Relaxed crystal structures

LuYO3 (P63/mmc), relaxed in r2SCAN+rVV10:
{"group": "P6_3/mmc", "cell": {"a": 3.64, "c": 12.64}, "sites": [["Lu", "2c", "1/3", "2/3", 0.25], ["Y", "2a", 0, 0, 0], ["O", "2b", 0, 0, 0.25], ["O", "4f", "1/3", "2/3", 0.0781]]}

NaY2TiO5Cl (P4/nmm), relaxed in r2SCAN+rVV10:
{"group": "P4/nmm", "origin": 2, "cell": {"a": 3.798, "c": 19.243}, "sites": [["Y", "2c", 0.25, 0.25, 0.1189], ["Y", "2c", 0.25, 0.25, 0.7607], ["Ti", "2c", 0.25, 0.25, 0.352], ["Na", "2c", 0.25, 0.25, 0.5591], ["Cl", "2c", 0.25, 0.25, 0.9521], ["O", "4f", 0.75, 0.25, 0.179], ["O", "4f", 0.75, 0.25, 0.326], ["O", "2c", 0.25, 0.25, 0.4414]]}

CaY2AlO5Cl (P4/nmm), relaxed in r2SCAN+rVV10:
{"group": "P4/nmm", "origin": 2, "cell": {"a": 3.733, "c": 19.17}, "sites": [["Y", "2c", 0.25, 0.25, 0.1262], ["Y", "2c", 0.25, 0.25, 0.751], ["Al", "2c", 0.25, 0.25, 0.3564], ["Ca", "2c", 0.25, 0.25, 0.5657], ["Cl", "2c", 0.25, 0.25, 0.947], ["O", "4f", 0.75, 0.25, 0.1876], ["O", "4f", 0.75, 0.25, 0.3383], ["O", "2c", 0.25, 0.25, 0.4488]]}

LiLaYTiO5Cl (P4/nmm), relaxed in r2SCAN+rVV10:
{"group": "P4/nmm", "origin": 2, "cell": {"a": 3.869, "c": 18.493}, "sites": [["Y", "2c", 0.25, 0.25, 0.119], ["La", "2c", 0.25, 0.25, 0.7483], ["Ti", "2c", 0.25, 0.25, 0.3747], ["Li", "2b", 0.75, 0.25, 0.5], ["Cl", "2c", 0.25, 0.25, 0.9536], ["O", "4f", 0.75, 0.25, 0.1804], ["O", "4f", 0.75, 0.25, 0.3491], ["O", "2c", 0.25, 0.25, 0.4692]]}

SrLaYScO5Cl (P4/nmm), relaxed in r2SCAN+rVV10:
{"group": "P4/nmm", "origin": 2, "cell": {"a": 3.991, "c": 19.469}, "sites": [["La", "2c", 0.25, 0.25, 0.1181], ["Y", "2c", 0.25, 0.25, 0.7598], ["Sc", "2c", 0.25, 0.25, 0.3447], ["Sr", "2c", 0.25, 0.25, 0.5699], ["Cl", "2c", 0.25, 0.25, 0.9517], ["O", "4f", 0.75, 0.25, 0.1833], ["O", "4f", 0.75, 0.25, 0.3262], ["O", "2c", 0.25, 0.25, 0.4462]]}

SrLaYScO5Cl (Pcca), relaxed in r2SCAN+rVV10:
{"group": "Pcca", "cell": {"a": 5.649, "b": 19.573, "c": 5.649}, "sites": [["Sr", "4c", 0, 0.069, 0.25], ["La", "4c", 0, 0.6174, 0.25], ["Y", "4c", 0, 0.2623, 0.25], ["Sc", "4c", 0, 0.8434, 0.25], ["O", "4c", 0, 0.9441, 0.25], ["O", "8f", 0.1979, 0.173, 0.052], ["O", "8f", 0.2455, 0.3179, 0.4955], ["Cl", "4c", 0, 0.452, 0.25]]}

La2YMgO5Cl (Pcca), relaxed in r2SCAN+rVV10:
{"group": "Pcca", "cell": {"a": 5.58, "b": 19.319, "c": 5.58}, "sites": [["La", "4c", 0, 0.074, 0.25], ["La", "4c", 0, 0.6209, 0.25], ["Y", "4c", 0, 0.2555, 0.25], ["Mg", "4c", 0, 0.8452, 0.25], ["O", "4c", 0, 0.9515, 0.25], ["O", "8f", 0.209, 0.1638, 0.0409], ["O", "8f", 0.2464, 0.3126, 0.4965], ["Cl", "4c", 0, 0.4504, 0.25]]}

La2YMgO5Cl (P21/c), relaxed in r2SCAN+rVV10:
{"group": "P2_1/c", "cell": {"a": 19.266, "b": 5.597, "c": 5.594, "beta": 91.31}, "sites": [["La", "4e", 0.074, 0.9874, 0.2658], ["La", "4e", 0.6208, -0.0048, 0.2596], ["Y", "4e", 0.2557, 0.9885, 0.2333], ["Mg", "4e", 0.8452, -0.0014, 0.2411], ["O", "4e", 0.9516, 0.0458, 0.26], ["O", "4e", 0.8298, 0.2138, 0.5254], ["O", "4e", 0.8428, 0.7929, 0.9472], ["O", "4e", 0.3095, 0.2485, 0.482], ["O", "4e", 0.3158, 0.7539, 0.9883], ["Cl", "4e", 0.4505, 0.0012, 0.2461]]}

Nd2YMgO5Cl (P21/c), relaxed in r2SCAN+rVV10:
{"group": "P2_1/c", "cell": {"a": 18.892, "b": 5.566, "c": 5.559, "beta": 91.42}, "sites": [["Nd", "4e", 0.0742, 0.9848, 0.2758], ["Nd", "4e", 0.6195, 0.9931, 0.2605], ["Y", "4e", 0.2567, 0.985, 0.2321], ["Mg", "4e", 0.8465, 0.9987, 0.2377], ["O", "4e", 0.9531, 0.0624, 0.2695], ["O", "4e", 0.8284, 0.2198, 0.5168], ["O", "4e", 0.8469, 0.7871, 0.9503], ["O", "4e", 0.3108, 0.2494, 0.4818], ["O", "4e", 0.3191, 0.7532, 0.9868], ["Cl", "4e", 0.4521, 0.0055, 0.2459]]}

LaSmYMgO5Cl (P21/c), relaxed in r2SCAN:
{"group": "P2_1/c", "cell": {"a": 19.114, "b": 5.606, "c": 5.628, "beta": 91.82}, "sites": [["Sm", "4e", 0.0717, 0.9811, 0.2915], ["La", "4e", 0.6243, 0.9921, 0.2636], ["Y", "4e", 0.2516, 0.9812, 0.2271], ["Mg", "4e", 0.8521, 0.9981, 0.2327], ["O", "4e", 0.9557, 0.0821, 0.2854], ["O", "4e", 0.8309, 0.2132, 0.5203], ["O", "4e", 0.8553, 0.7951, 0.9381], ["O", "4e", 0.3032, 0.25, 0.4759], ["O", "4e", 0.3142, 0.7533, 0.982], ["Cl", "4e", 0.4487, 0.0031, 0.2444]]}

Nd8Y4Mg4O20BrCl3 (P1), relaxed in r2SCAN+rVV10:
{"group": "P1", "cell": {"a": 19.101, "b": 5.568, "c": 5.561, "alpha": 90, "beta": 91.41, "gamma": 90.05}, "sites": [["Nd", "1a", 0.0732, 0.9848, 0.2758], ["Nd", "1a", 0.9265, 0.4845, 0.2237], ["Nd", "1a", 0.9265, 0.0146, 0.7238], ["Nd", "1a", 0.0733, 0.5151, 0.7757], ["Nd", "1a", 0.6242, 0.9915, 0.2603], ["Nd", "1a", 0.3762, 0.4946, 0.2385], ["Nd", "1a", 0.3762, 0.0085, 0.7386], ["Nd", "1a", 0.6233, 0.5057, 0.7602], ["Y", "1a", 0.2536, 0.9855, 0.2312], ["Y", "1a", 0.746, 0.4839, 0.2677], ["Y", "1a", 0.746, 0.0143, 0.7677], ["Y", "1a", 0.2538, 0.516, 0.7311], ["Mg", "1a", 0.8483, 0.998, 0.2373], ["Mg", "1a", 0.1517, 0.4989, 0.2619], ["Mg", "1a", 0.1517, 0.0015, 0.7619], ["Mg", "1a", 0.8483, 0.5006, 0.7372], ["O", "1a", 0.9538, 0.0623, 0.269], ["O", "1a", 0.0464, 0.5626, 0.2296], ["O", "1a", 0.0464, 0.9372, 0.7296], ["O", "1a", 0.9538, 0.437, 0.7691], ["O", "1a", 0.8304, 0.2195, 0.5158], ["O", "1a", 0.1699, 0.72, 0.9828], ["O", "1a", 0.1699, 0.7806, 0.4828], ["O", "1a", 0.8305, 0.2788, 0.0158], ["O", "1a", 0.849, 0.7857, 0.9506], ["O", "1a", 0.1515, 0.2875, 0.5496], ["O", "1a", 0.1514, 0.2129, 0.0497], ["O", "1a", 0.8489, 0.7129, 0.4505], ["O", "1a", 0.3074, 0.2503, 0.4807], ["O", "1a", 0.6929, 0.7481, 0.0175], ["O", "1a", 0.6929, 0.749, 0.5183], ["O", "1a", 0.3074, 0.2516, 0.981], ["O", "1a", 0.3157, 0.7543, 0.9859], ["O", "1a", 0.6845, 0.2523, 0.5134], ["O", "1a", 0.6845, 0.2462, 0.0128], ["O", "1a", 0.3157, 0.7478, 0.4859], ["Br", "1a", 0.4538, 0.0026, 0.2453], ["Cl", "1a", 0.5525, 0.5039, 0.2539], ["Cl", "1a", 0.5525, 0.9931, 0.7538], ["Cl", "1a", 0.4498, 0.4943, 0.7451]]}

La2YMgO5Cl (Pcca), relaxed in r2SCAN+rVV10:
{"group": "Pcca", "cell": {"a": 5.667, "b": 19.057, "c": 5.668}, "sites": [["La", "4c", 0, 0.0671, 0.25], ["La", "4c", 0, 0.62, 0.25], ["Y", "4c", 0, 0.2554, 0.25], ["Mg", "4c", 0, 0.8313, 0.25], ["O", "4d", 0.25, 0, -0.0077], ["O", "8f", 0.2167, 0.1659, 0.0336], ["O", "8f", 0.2461, 0.3135, 0.4961], ["Cl", "4c", 0, 0.451, 0.25]]}

La2YMgO5Cl (P21/c), relaxed in r2SCAN+rVV10:
{"group": "P2_1/c", "cell": {"a": 19.145, "b": 5.679, "c": 5.711, "beta": 90.91}, "sites": [["Y", "4e", 0.0689, 0.9814, 0.2999], ["La", "4e", 0.6189, 0.9942, 0.2565], ["La", "4e", 0.2501, 0.9852, 0.2378], ["Mg", "4e", 0.8645, 1.0018, 0.2301], ["O", "4e", 0.9624, 0.1119, 0.3017], ["O", "4e", 0.8382, 0.2253, 0.5118], ["O", "4e", 0.869, 0.7788, 0.9531], ["O", "4e", 0.3121, 0.2494, 0.4884], ["O", "4e", 0.3189, 0.7516, 0.9915], ["Cl", "4e", 0.4517, 0.0027, 0.2474]]}
